Relaxed structures: C2/c BiO2(100) on Cmce Bi2TeO6(010)

1 cell of BiO2(100) on 1 of Bi2TeO6(010), with [010] along [100]; the film is strained by +3.8% and −3.4% in the plane and −0.2% along its normal. The learned potential PET-MAD placed the film on the substrate, for up to three pairs of terminations. DFT then relaxed up to 6 Å on each side of the interface, with the rest of the substrate held and the rest of the film rigid, and the same atoms of each slab alone.

The interface (28 Bi, 68 O and 6 Te atoms), relaxed in r2SCAN+rVV10:
102
Lattice="5.362 0 0 0 5.3732 0 0 0 64" pbc="T T F"
O 1.271 0.973 7.617
O 3.954 1.718 7.614
Bi 2.907 0.309 8.665
Bi 0.225 2.377 8.674
O 5.21 0.562 9.939
O 2.529 2.119 9.941
O 4.227 3.772 11.257
O 1.545 4.286 11.256
Te 5.325 0.004 11.748
Te 2.643 2.679 11.749
O 3.744 1.099 12.214
O 1.063 1.587 12.212
O 2.681 3.08 13.585
O 0 4.98 13.585
Bi 0 2.739 14.599
Bi 2.681 5.321 14.599
O 1.341 1.343 15.905
O 4.021 1.343 15.905
O 1.341 4.03 15.867
O 4.021 4.03 15.867
Bi 0 0.052 17.173
Bi 2.681 2.635 17.173
O 2.681 0.393 18.187
O 0 2.293 18.187
O 1.341 4.03 19.567
O 4.021 4.03 19.567
Te 2.681 0 20.009
Te 0 2.687 20.009
O 1.341 1.343 20.45
O 4.021 1.343 20.45
O 0 3.08 21.831
O 2.681 4.98 21.831
Bi 2.681 2.739 22.845
Bi 0 5.321 22.845
O 1.341 4.03 24.112
O 4.021 4.03 24.112
O 1.341 1.343 24.151
O 4.021 1.343 24.151
Bi 2.681 0.052 25.418
Bi 0 2.635 25.418
O 0 0.393 26.433
O 2.681 2.293 26.433
O 3.767 4.263 27.802
O 1.032 3.76 27.857
Te 2.661 2.696 28.256
Te 5.326 5.365 28.264
O 1.521 1.103 28.695
O 4.245 1.604 28.668
O 2.551 3.21 30.032
O 5.239 4.898 30.109
Bi 0.302 2.8 30.656
O 3.99 2.398 32.158
O 1.124 3.337 32.632
Bi 3.029 4.171 32.784
Bi 5.132 1.62 33.931
O 3.128 0.694 34.585
O 4.019 3.345 34.622
O 1.088 2.665 35.584
O 0.482 0.087 35.755
Bi 2.266 1.064 36.422
Bi 4.892 3.801 36.518
O 3.931 2.119 37.298
O 3.195 4.785 37.338
O 1.4 1.58 38.255
O 0.449 4.234 38.326
Bi 5.061 0.73 39.386
Bi 2.207 3.415 39.384
O 0.51 2.543 40.495
O 1.397 5.231 40.493
O 3.277 1.996 41.444
O 3.99 4.683 41.441
Bi 2.293 0.335 42.309
Bi 4.972 3.022 42.308
O 0.598 1.364 43.176
O 1.304 4.051 43.173
O 3.194 0.816 44.121
O 4.07 3.507 44.118
Bi 2.38 2.626 45.234
Bi 4.888 5.311 45.232
O 4.078 1.754 46.34
O 3.191 4.439 46.343
O 1.309 1.205 47.289
O 0.596 3.891 47.291
Bi 4.974 2.231 48.157
Bi 2.291 4.918 48.156
O 3.985 0.573 49.021
O 3.279 3.259 49.023
O 1.389 0.029 49.966
O 0.512 2.712 49.968
Bi 2.207 1.833 51.079
Bi 5.061 4.521 51.081
O 0.49 0.997 52.19
O 1.429 3.692 52.203
O 3.287 0.484 53.07
O 4.063 3.211 53.125
Bi 4.937 1.51 53.986
Bi 2.359 4.192 53.979
O 1.406 2.455 54.716
O 0.742 5.347 54.881
O 4.048 1.924 55.788
O 3.09 4.672 55.828
Bi 2.163 1.134 56.333

The strained slab of C2/c BiO2(100) alone (16 Bi and 32 O atoms), relaxed in r2SCAN+rVV10:
48
Lattice="5.362 0 0 0 5.3732 0 0 0 35.84" pbc="T T F"
Bi 5.104 1.457 6.842
O 4.176 3.289 7.334
O 3.241 0.652 7.393
O 1.152 2.602 8.287
O 0.523 0.118 8.429
Bi 2.332 1.075 9.174
Bi 4.901 3.779 9.176
O 3.215 4.761 10.049
O 3.976 2.11 10.076
O 1.417 1.578 10.974
O 0.48 4.261 10.953
Bi 5.057 0.74 12.074
Bi 2.203 3.425 12.072
O 0.507 2.553 13.183
O 1.393 5.241 13.18
O 3.274 2.006 14.131
O 3.986 4.693 14.129
Bi 2.29 0.345 14.997
Bi 4.969 3.032 14.996
O 0.595 1.374 15.863
O 1.3 4.061 15.861
O 3.19 0.826 16.808
O 4.067 3.516 16.806
Bi 2.376 2.636 17.921
Bi 4.884 5.321 17.919
O 4.074 1.764 19.028
O 3.188 4.449 19.03
O 1.305 1.215 19.976
O 0.593 3.901 19.979
Bi 4.971 2.24 20.844
Bi 2.288 4.928 20.843
O 3.981 0.583 21.708
O 3.276 3.269 21.711
O 1.386 0.039 22.654
O 0.509 2.722 22.656
Bi 2.203 1.843 23.767
Bi 5.057 4.531 23.769
O 0.487 1.007 24.878
O 1.426 3.702 24.89
O 3.284 0.494 25.758
O 4.059 3.221 25.813
Bi 4.934 1.52 26.674
Bi 2.356 4.202 26.666
O 1.403 2.465 27.404
O 0.738 5.357 27.568
O 4.045 1.933 28.475
O 3.087 4.682 28.515
Bi 2.16 1.144 29.021
